Relaxed surfaces of Pt3Ru4 (Pnma)

Miller indices refer to the conventional cell with roughly a = 30.9 Å, b = 2.7 Å, c = 4.7 Å. A slab's termination, or an adsorbate's site, needn't be the most stable one. Unless it was free, the lattice is the bulk crystal's, which may come from another functional.

A (100) slab (12 Pt and 16 Ru atoms), relaxed in RPBE:
28
Lattice="2.7617 0 0 0 4.7854 0 0 0 43.4113" pbc="T T F"
Pt 2.071 2.792 7.221
Pt 0.69 0.428 7.258
Ru 2.071 1.208 9.597
Pt 0.69 3.595 9.578
Ru 0.69 0.417 11.709
Ru 2.071 2.784 11.761
Ru 2.071 1.198 13.871
Ru 0.69 3.592 13.86
Ru 0.69 0.393 15.962
Ru 2.071 2.803 16.015
Ru 0.69 3.593 18.15
Pt 2.071 1.195 18.17
Pt 0.69 0.388 20.52
Pt 2.071 2.797 20.486
Pt 0.69 1.988 22.925
Pt 2.071 4.397 22.891
Pt 0.69 3.591 25.241
Ru 2.071 1.192 25.261
Ru 0.69 1.982 27.396
Ru 2.071 4.392 27.449
Ru 0.69 3.587 29.54
Ru 2.071 1.194 29.551
Ru 0.69 2.001 31.65
Ru 2.071 4.369 31.702
Pt 2.071 1.19 33.834
Ru 0.69 3.577 33.814
Pt 0.69 1.994 36.191
Pt 2.071 4.358 36.153

A (100) slab with F added as an adsorbate (1 F, 24 Pt and 32 Ru atoms), relaxed in RPBE with the first 48 atoms held:
57
Lattice="-5.5233 0 0 -2.7617 -4.7854 0 0 0 43.4113" pbc="T T F"
Pt -7.595 -4.358 6.008
Pt -4.833 -4.358 6.008
Pt -6.214 -1.994 5.971
Pt -3.452 -1.994 5.971
Ru -6.214 -3.577 8.347
Ru -3.452 -3.577 8.347
Pt -4.833 -1.19 8.328
Pt -2.071 -1.19 8.328
Ru -7.595 -4.369 10.459
Ru -4.833 -4.369 10.459
Ru -6.214 -2.001 10.511
Ru -3.452 -2.001 10.511
Ru -6.214 -3.587 12.621
Ru -3.452 -3.587 12.621
Ru -4.833 -1.194 12.61
Ru -2.071 -1.194 12.61
Ru -7.595 -4.392 14.712
Ru -4.833 -4.392 14.712
Ru -6.214 -1.982 14.765
Ru -3.452 -1.982 14.765
Pt -6.214 -3.591 16.92
Pt -3.452 -3.591 16.92
Ru -4.833 -1.192 16.9
Ru -2.071 -1.192 16.9
Pt -6.214 -1.988 19.236
Pt -3.452 -1.988 19.236
Pt -7.595 -4.397 19.27
Pt -4.833 -4.397 19.27
Pt -3.452 -0.388 21.641
Pt -0.69 -0.388 21.641
Pt -4.833 -2.797 21.675
Pt -2.071 -2.797 21.675
Ru -6.214 -3.593 24.011
Ru -3.452 -3.593 24.011
Pt -4.833 -1.195 23.991
Pt -2.071 -1.195 23.991
Ru -4.833 -2.803 26.146
Ru -2.071 -2.803 26.146
Ru -3.452 -0.393 26.199
Ru -0.69 -0.393 26.199
Ru -6.214 -3.592 28.301
Ru -3.452 -3.592 28.301
Ru -4.833 -1.198 28.29
Ru -2.071 -1.198 28.29
Ru -4.833 -2.784 30.4
Ru -2.071 -2.784 30.4
Ru -3.452 -0.417 30.452
Ru -0.69 -0.417 30.452
Pt -6.213 -3.59 32.582
Pt -3.452 -3.618 32.607
Ru -4.82 -1.213 32.587
Ru -2.084 -1.213 32.587
Pt -4.836 -2.753 34.939
Pt -2.067 -2.753 34.939
Pt -3.451 -0.396 34.897
Pt -0.69 -0.378 34.95
F -0.691 -0.383 36.956

A (100) slab with F added as an adsorbate (1 F, 24 Pt and 32 Ru atoms), relaxed in RPBE with the first 48 atoms held:
57
Lattice="-5.5233 0 0 -2.7617 -4.7854 0 0 0 43.4113" pbc="T T F"
Pt -7.595 -4.358 6.008
Pt -4.833 -4.358 6.008
Pt -6.214 -1.994 5.971
Pt -3.452 -1.994 5.971
Ru -6.214 -3.577 8.347
Ru -3.452 -3.577 8.347
Pt -4.833 -1.19 8.328
Pt -2.071 -1.19 8.328
Ru -7.595 -4.369 10.459
Ru -4.833 -4.369 10.459
Ru -6.214 -2.001 10.511
Ru -3.452 -2.001 10.511
Ru -6.214 -3.587 12.621
Ru -3.452 -3.587 12.621
Ru -4.833 -1.194 12.61
Ru -2.071 -1.194 12.61
Ru -7.595 -4.392 14.712
Ru -4.833 -4.392 14.712
Ru -6.214 -1.982 14.765
Ru -3.452 -1.982 14.765
Pt -6.214 -3.591 16.92
Pt -3.452 -3.591 16.92
Ru -4.833 -1.192 16.9
Ru -2.071 -1.192 16.9
Pt -6.214 -1.988 19.236
Pt -3.452 -1.988 19.236
Pt -7.595 -4.397 19.27
Pt -4.833 -4.397 19.27
Pt -3.452 -0.388 21.641
Pt -0.69 -0.388 21.641
Pt -4.833 -2.797 21.675
Pt -2.071 -2.797 21.675
Ru -6.214 -3.593 24.011
Ru -3.452 -3.593 24.011
Pt -4.833 -1.195 23.991
Pt -2.071 -1.195 23.991
Ru -4.833 -2.803 26.146
Ru -2.071 -2.803 26.146
Ru -3.452 -0.393 26.199
Ru -0.69 -0.393 26.199
Ru -6.214 -3.592 28.301
Ru -3.452 -3.592 28.301
Ru -4.833 -1.198 28.29
Ru -2.071 -1.198 28.29
Ru -4.833 -2.784 30.4
Ru -2.071 -2.784 30.4
Ru -3.452 -0.417 30.452
Ru -0.69 -0.417 30.452
Pt -6.213 -3.597 32.579
Pt -3.453 -3.597 32.579
Ru -2.071 -1.216 32.552
Ru -4.833 -1.199 32.691
Pt -4.833 -2.82 34.941
Pt -2.071 -2.841 34.923
Pt -3.458 -0.478 34.916
Pt -0.685 -0.478 34.916
F -2.071 -0.075 36.725
